Relaxed surfaces of Cu2ZnSe2S (Cmc21)

Miller indices refer to the conventional cell with roughly a = 11.4 Å, b = 6.5 Å, c = 6.3 Å. A slab's termination, or an adsorbate's site, needn't be the most stable one. Unless it was free, the lattice is the bulk crystal's, which may come from another functional.

A (310) slab (16 Cu, 8 S, 16 Se and 8 Zn atoms), relaxed in r2SCAN:
48
Lattice="6.3849 0 0 0 11.4039 0 0 0 25.2897" pbc="T T F"
Se 2.443 0.122 6.933
Se 2.568 3.66 7.108
S 2.341 7.626 7.097
Zn 0.232 7.695 7.764
Cu 0.356 11.263 7.763
Cu 0.465 3.923 7.877
Cu 2.969 5.722 8.098
Se 5.671 1.913 8.154
Se 5.386 5.679 8.19
Zn 3.099 9.522 8.159
Cu 3.275 1.816 8.342
S 5.454 9.569 8.265
S 2.408 1.901 10.441
Cu 6.29 5.629 10.419
Se 2.274 5.749 10.41
Cu 6.312 9.507 10.365
Zn 0.052 1.961 10.495
Se 2.287 9.513 10.504
Cu 3.169 0.071 11.477
Zn 3.234 3.776 11.515
Se 5.485 7.593 11.513
S 5.561 3.836 11.579
Cu 3.141 7.601 11.598
Se 5.518 11.359 11.605
Se 2.325 0.056 13.685
Cu 6.333 3.814 13.692
S 2.369 7.579 13.711
Se 2.292 3.823 13.776
Zn 0.042 7.64 13.774
Cu 6.361 11.345 13.812
Se 5.479 1.902 14.785
Zn 3.244 9.455 14.794
S 5.601 9.515 14.849
Cu 3.12 1.908 14.925
Se 5.466 5.666 14.88
Cu 3.097 5.786 14.871
Cu 0.082 9.6 16.948
S 2.262 1.846 17.025
Zn 6.292 1.894 17.13
Se 2.194 5.737 17.1
Se 2.479 9.503 17.136
Cu 6.162 5.694 17.192
Cu 3.657 7.493 17.413
Cu 3.548 0.153 17.526
Zn 3.425 3.721 17.526
S 5.534 3.79 18.193
Se 5.761 7.756 18.181
Se 5.635 11.294 18.357

A (110) slab (8 Cu, 4 S, 8 Se and 4 Zn atoms), relaxed in r2SCAN with the first 8 atoms held:
24
Lattice="6.3849 0 0 0 6.5909 0 0 0 23.7318" pbc="T T F"
Cu 0.009 1.019 10.941
Se 2.362 1.154 10.948
Zn 3.275 5.466 10.893
S 5.602 5.505 10.96
Se 5.555 2.22 12.798
Cu 0.009 4.432 12.772
Cu 3.201 2.158 12.918
Se 2.362 4.371 12.892
Se 2.424 1.441 6.921
Se 5.283 5.559 7.097
Cu 0.401 0.636 7.582
Cu 3.02 6.007 7.758
Se 5.594 2.128 8.992
Cu 3.223 2.263 8.979
Zn 6.378 4.488 9.008
S 2.344 4.357 9.065
S 2.338 1.078 14.713
Se 5.561 5.415 14.742
Cu 3.202 5.572 14.812
Zn 0 1.154 14.886
Zn 3.354 2.634 16.067
Cu 0.224 3.931 16.26
S 5.455 2.151 16.727
Se 2.32 4.646 16.798

A (100) slab (8 Cu, 4 S, 8 Se and 4 Zn atoms), relaxed in r2SCAN with the first 8 atoms held:
24
Lattice="6.3849 0 0 0 6.5806 0 0 0 23.7278" pbc="T T F"
Zn 3.275 1.038 10.947
S 5.602 1.115 10.947
Zn 0.083 5.543 10.947
S 2.41 5.466 10.947
Cu 0.009 2.15 12.781
Cu 3.201 4.431 12.781
Se 2.362 2.223 12.894
Se 5.555 4.358 12.894
Se 5.358 1.317 7.033
Se 2.166 5.264 7.033
Cu 3.31 0.541 7.688
Cu 0.117 6.04 7.688
Cu 6.335 2.11 9.033
Se 2.323 2.228 9.007
Se 5.516 4.353 9.007
Cu 3.143 4.47 9.033
Se 5.488 1.044 14.677
Se 2.296 5.537 14.677
Cu 3.144 1.161 14.901
Cu 6.336 5.42 14.901
Zn 0.245 2.605 16.156
Zn 3.438 3.976 16.156
S 2.344 2.119 16.765
S 5.537 4.462 16.765

A (010) slab (16 Cu, 8 S, 16 Se and 8 Zn atoms), relaxed in r2SCAN:
48
Lattice="6.3849 0 0 0 11.4216 0 0 0 25.2259" pbc="T T F"
Se 5.555 3.759 6.893
Se 5.555 7.663 6.893
S 5.79 0 7.235
Cu 3.457 4.089 7.696
Cu 3.457 7.333 7.696
Zn 3.638 0 7.823
Cu 0.016 1.929 8.094
Cu 0.016 9.492 8.094
Se 2.408 2.031 8.186
Zn 6.183 5.711 8.202
Se 2.408 9.39 8.186
S 2.163 5.711 8.353
Se 5.557 1.938 10.333
Se 5.557 9.484 10.333
Cu 3.182 1.831 10.43
S 5.456 5.711 10.437
Cu 3.182 9.591 10.43
Zn 3.114 5.711 10.488
Cu 6.31 3.886 11.429
Cu 6.31 7.536 11.429
Zn 0.094 0 11.544
S 2.426 0 11.528
Se 2.274 3.694 11.603
Se 2.274 7.727 11.603
Se 5.466 3.694 13.623
Se 5.466 7.727 13.623
Zn 3.286 0 13.682
S 5.619 0 13.698
Cu 3.117 3.886 13.797
Cu 3.117 7.536 13.797
Zn 6.307 5.711 14.738
Cu 6.374 1.831 14.796
S 2.263 5.711 14.789
Cu 6.374 9.591 14.796
Se 2.364 1.938 14.893
Se 2.364 9.484 14.893
S 5.355 5.711 16.873
Se 5.6 2.031 17.04
Zn 2.99 5.711 17.024
Se 5.6 9.39 17.04
Cu 3.208 1.929 17.132
Cu 3.208 9.492 17.132
Zn 0.446 0 17.403
Cu 0.264 4.089 17.53
Cu 0.264 7.333 17.53
S 2.597 0 17.991
Se 2.363 3.759 18.333
Se 2.363 7.663 18.333
